Relaxed crystal structures

Zr2Si (Pnma), no spin, relaxed in r2SCAN:
{"group": "Pnma", "cell": {"a": 7.101, "b": 3.891, "c": 8.618}, "sites": [["Zr", "4c", 0.0433, 0.25, 0.1669], ["Zr", "4c", 0.1361, 0.25, 0.5655], ["Si", "4c", 0.7422, 0.25, 0.6307]]}
